Relaxed surfaces of Sc2RhGa (Fm-3m)

Miller indices refer to the conventional cell with roughly a = 6.5 Å. A slab's termination, or an adsorbate's site, needn't be the most stable one. Unless it was free, the lattice is the bulk crystal's, which may come from another functional.

A (110) slab (7 Ga, 7 Rh and 14 Sc atoms), relaxed in r2SCAN+rVV10:
28
Lattice="4.6249 0 0 0 6.5405 0 0 0 28.7746" pbc="T T F"
Sc 2.312 1.589 7.321
Sc 2.312 4.952 7.321
Ga 0 3.27 7.429
Rh 0 0 7.809
Rh 2.312 3.27 9.479
Ga 2.312 0 9.595
Sc 0 1.658 9.784
Sc 0 4.882 9.784
Sc 2.312 1.623 12.03
Sc 2.312 4.918 12.03
Rh 0 0 12.181
Ga 0 3.27 12.161
Ga 2.312 0 14.387
Sc 0 1.616 14.387
Rh 2.312 3.27 14.387
Sc 0 4.925 14.387
Rh 0 0 16.593
Ga 0 3.27 16.614
Sc 2.312 1.623 16.745
Sc 2.312 4.918 16.745
Sc 0 1.658 18.99
Sc 0 4.882 18.99
Ga 2.312 0 19.179
Rh 2.312 3.27 19.296
Rh 0 0 20.966
Ga 0 3.27 21.346
Sc 2.312 1.589 21.453
Sc 2.312 4.952 21.453

A (311) slab (14 Ga, 14 Rh and 28 Sc atoms), relaxed in r2SCAN+rVV10:
56
Lattice="8.0105 0 0 2.6702 8.8559 0 0 0 28.7043" pbc="T T F"
Ga 5.297 3.152 7.446
Sc 7.612 4.913 7.896
Sc 6.544 0.509 7.955
Rh 4.072 1.395 8.836
Sc 1.465 2.096 8.8
Rh 5.2 5.344 8.801
Sc 2.731 6.245 8.781
Ga 8.227 7.205 9.296
Sc 5.442 7.979 9.405
Ga 6.817 2.79 9.553
Rh 9.103 4.473 10.09
Rh 2.735 8.823 10.126
Sc 3.991 3.571 10.154
Sc 5.416 0.713 10.953
Sc 6.701 5.277 10.975
Ga 2.663 1.251 11.185
Ga 4.13 6.267 11.217
Sc 8.151 2.386 11.9
Sc 9.403 6.796 11.866
Rh 6.507 7.688 12.37
Rh 5.492 3.185 12.542
Sc 2.7 4.047 12.826
Sc 3.913 8.447 12.875
Ga 6.62 0.455 13.448
Ga 8.014 4.782 13.412
Sc 3.927 1.224 13.76
Sc 5.327 5.654 13.848
Rh 1.335 2.013 14.352
Rh 2.67 6.441 14.352
Sc 6.754 2.801 14.945
Sc 8.024 7.227 14.857
Ga 4.06 3.57 15.256
Ga 5.336 8.099 15.292
Sc 1.427 4.434 15.829
Sc 10.651 8.834 15.879
Rh 5.189 0.84 16.162
Rh 6.843 5.194 16.334
Sc 2.53 1.639 16.805
Sc 3.948 6.086 16.838
Ga 8.018 2.774 17.519
Ga 9.221 6.614 17.488
Sc 6.649 7.604 17.729
Sc 5.264 3.313 17.751
Sc 6.69 0.454 18.551
Rh 2.605 4.058 18.579
Rh 4.248 8.409 18.614
Ga 3.864 1.235 19.152
Sc 7.909 4.902 19.299
Ga 5.124 5.676 19.408
Sc 1.205 1.929 19.905
Rh 6.609 2.63 19.868
Sc 2.609 6.636 19.923
Rh 8.151 7.537 19.903
Sc 4.137 3.516 20.749
Sc 5.739 7.968 20.808
Ga 5.384 0.874 21.258

A (211) slab (8 Ga, 8 Rh and 16 Sc atoms), relaxed in r2SCAN+rVV10:
32
Lattice="4.6249 0 0 0 11.3285 0 0 0 24.2456" pbc="T T F"
Sc 2.312 0.935 7.455
Sc 2.312 6.685 7.522
Ga 2.312 9.504 7.57
Rh 2.312 3.624 7.923
Ga 0 5.565 8.458
Sc 0 2.765 8.752
Sc 0 8.529 8.759
Rh 0 11.321 8.868
Ga 2.312 1.941 10.057
Sc 2.312 4.768 10.111
Rh 2.312 7.677 10.112
Sc 2.312 10.451 10.212
Rh 0 3.795 11.432
Sc 0 6.606 11.351
Sc 0 0.956 11.478
Ga 0 9.413 11.466
Sc 2.312 2.82 12.768
Ga 2.312 5.692 12.78
Rh 2.312 11.31 12.814
Sc 2.312 8.498 12.894
Sc 0 4.654 14.034
Rh 0 7.427 14.133
Sc 0 10.337 14.135
Ga 0 1.835 14.189
Rh 2.312 3.783 15.377
Sc 2.312 1.011 15.493
Sc 2.312 6.576 15.486
Ga 2.312 9.54 15.788
Rh 0 0.152 16.322
Ga 0 5.6 16.675
Sc 0 8.419 16.723
Sc 0 2.841 16.791

A (221) slab (10 Ga, 10 Rh and 20 Sc atoms), relaxed in r2SCAN+rVV10:
40
Lattice="4.6249 0 0 0 13.8746 0 0 0 25.8009" pbc="T T F"
Sc 2.312 1.772 7.655
Ga 2.312 6.664 8.058
Rh 0 0.218 8.421
Sc 0 5.17 8.429
Sc 2.312 12.454 8.392
Ga 0 10.834 9.035
Rh 2.312 3.862 9.313
Sc 2.312 9.169 9.296
Sc 0 2.316 9.787
Ga 2.312 0.7 10.184
Rh 0 7.625 10.226
Sc 2.312 6.154 10.728
Sc 0 13.041 10.84
Rh 2.312 11.389 10.901
Ga 0 4.713 11.212
Sc 0 10.098 11.784
Sc 2.312 3.05 11.884
Ga 2.312 8.575 12.016
Rh 0 1.501 12.447
Sc 0 7.054 12.864
Sc 2.312 13.757 12.937
Rh 2.312 5.436 13.354
Ga 0 12.237 13.785
Sc 0 3.888 13.917
Sc 2.312 10.714 14.017
Ga 2.312 2.224 14.589
Rh 0 9.423 14.9
Sc 2.312 7.771 14.961
Sc 0 0.783 15.072
Ga 0 6.237 15.617
Rh 2.312 13.187 15.574
Sc 2.312 4.621 16.014
Rh 0 3.076 16.488
Sc 0 11.643 16.505
Ga 2.312 9.978 16.766
Sc 2.312 1.767 17.372
Rh 2.312 6.72 17.38
Sc 0 8.358 17.409
Ga 0 0.273 17.743
Sc 0 5.165 18.146

A (331) slab (14 Ga, 14 Rh and 28 Sc atoms), relaxed in r2SCAN+rVV10 with the first 22 atoms held:
56
Lattice="9.2497 0 0 2.3124 10.0796 0 0 0 25.4035" pbc="T T F"
Sc 2.312 9.019 10.826
Sc 6.937 9.019 10.826
Rh 4.625 7.427 11.201
Rh 9.25 7.427 11.201
Sc 2.312 5.836 11.576
Sc 6.937 5.836 11.576
Ga 4.625 4.244 11.952
Ga 9.25 4.244 11.952
Sc 2.312 2.653 12.327
Sc 6.937 2.653 12.327
Rh 4.625 1.061 12.702
Rh 9.25 1.061 12.702
Sc 4.625 9.549 13.077
Sc 9.25 9.549 13.077
Ga 2.312 7.958 13.452
Ga 6.937 7.958 13.452
Sc 4.625 6.366 13.827
Sc 9.25 6.366 13.827
Rh 2.312 4.775 14.202
Rh 6.937 4.775 14.202
Sc 4.625 3.183 14.577
Sc 9.25 3.183 14.577
Ga 4.627 2.885 7.596
Sc 2.097 1.739 7.887
Sc 7.156 1.73 7.886
Sc 4.649 8.583 8.448
Sc 9.23 8.574 8.446
Rh 9.25 0.088 8.548
Rh 4.623 0.243 8.529
Ga 2.291 6.911 8.903
Ga 6.956 6.902 8.894
Sc 4.625 5.249 9.23
Sc 9.248 5.166 9.228
Rh 2.341 3.666 9.83
Rh 6.909 3.659 9.83
Sc 9.251 2.147 10.148
Sc 4.626 2.116 10.193
Ga 2.308 0.504 10.379
Ga 6.942 0.503 10.378
Ga 2.317 1.618 15.025
Ga 6.933 1.619 15.026
Sc 9.248 0.006 15.21
Sc 6.936 10.055 15.256
Rh 4.597 8.535 15.574
Rh 9.278 8.542 15.574
Sc 2.313 6.953 16.173
Sc 6.939 7.036 16.176
Ga 4.646 5.291 16.5
Ga 9.231 5.3 16.509
Rh 9.251 1.879 16.874
Rh 4.624 2.034 16.856
Sc 2.288 3.619 16.956
Sc 6.957 3.627 16.958
Sc 2.528 0.383 17.516
Sc 6.718 0.392 17.517
Ga 2.31 9.317 17.807

A (531) slab (20 Ga, 20 Rh and 40 Sc atoms), relaxed in r2SCAN+rVV10 with the first 30 atoms held:
80
Lattice="8.0105 0 0 2.6702 15.7969 0 0 0 25.9555" pbc="T T F"
Sc 1.335 3.836 11.043
Sc 2.67 11.735 11.043
Ga 4.005 4.739 11.319
Ga 5.34 12.638 11.319
Sc 6.675 5.642 11.596
Sc 8.01 13.54 11.596
Rh 1.335 6.544 11.872
Rh 2.67 14.443 11.872
Sc 4.005 7.447 12.149
Sc 5.34 15.346 12.149
Ga 5.34 0.451 12.425
Ga 6.675 8.35 12.425
Sc 8.01 1.354 12.701
Sc 9.346 9.252 12.701
Rh 2.67 2.257 12.978
Rh 4.005 10.155 12.978
Sc 5.34 3.159 13.254
Sc 6.675 11.058 13.254
Ga 8.01 4.062 13.531
Ga 9.346 11.961 13.531
Sc 2.67 4.965 13.807
Sc 4.005 12.863 13.807
Rh 5.34 5.867 14.083
Rh 6.675 13.766 14.083
Sc 8.01 6.77 14.36
Sc 9.346 14.669 14.36
Ga 2.67 7.673 14.636
Ga 4.005 15.571 14.636
Sc 4.005 0.677 14.912
Sc 5.34 8.575 14.912
Sc 2.809 0.83 7.797
Rh 0.228 0.219 7.911
Sc 4.507 8.737 7.922
Ga 5.411 1.948 8.067
Ga 6.861 10.11 8.129
Sc 8.152 2.761 8.201
Sc 9.541 10.774 8.253
Sc 5.27 4.65 8.738
Sc 6.671 12.724 8.728
Rh 2.757 3.468 8.871
Rh 4.157 11.308 8.862
Ga 9.332 13.419 9.006
Ga 7.952 5.396 9.071
Sc 2.617 6.237 9.344
Sc 3.993 14.16 9.338
Rh 5.184 7.17 9.842
Sc 7.906 8.122 9.808
Rh 6.606 15.184 9.81
Sc 6.666 0.266 9.93
Ga 1.35 1.088 10.142
Ga 2.661 8.967 10.083
Sc 4.018 2.047 10.542
Sc 5.374 9.949 10.573
Rh 6.67 3.048 10.663
Rh 8.035 10.899 10.686
Rh 6.651 1.513 15.27
Rh 8.016 9.364 15.292
Sc 1.301 2.463 15.382
Sc 2.658 10.365 15.414
Ga 5.326 11.324 15.814
Ga 4.015 3.445 15.873
Sc 8.02 12.146 16.025
Sc 6.78 4.29 16.148
Rh 1.491 5.242 16.113
Rh 2.739 13.025 16.145
Sc 4.059 6.175 16.612
Sc 5.353 14.049 16.618
Ga 6.734 7.015 16.885
Ga 8.024 14.789 16.95
Rh 2.519 1.103 17.093
Rh 3.919 8.943 17.084
Sc 1.406 7.762 17.218
Sc 2.675 15.485 17.227
Sc 5.145 1.638 17.703
Ga 7.825 2.302 17.826
Sc 6.534 9.651 17.754
Ga 9.275 10.464 17.888
Sc 2.168 3.674 18.034
Rh 6.448 12.193 18.045
Sc 3.866 11.582 18.159
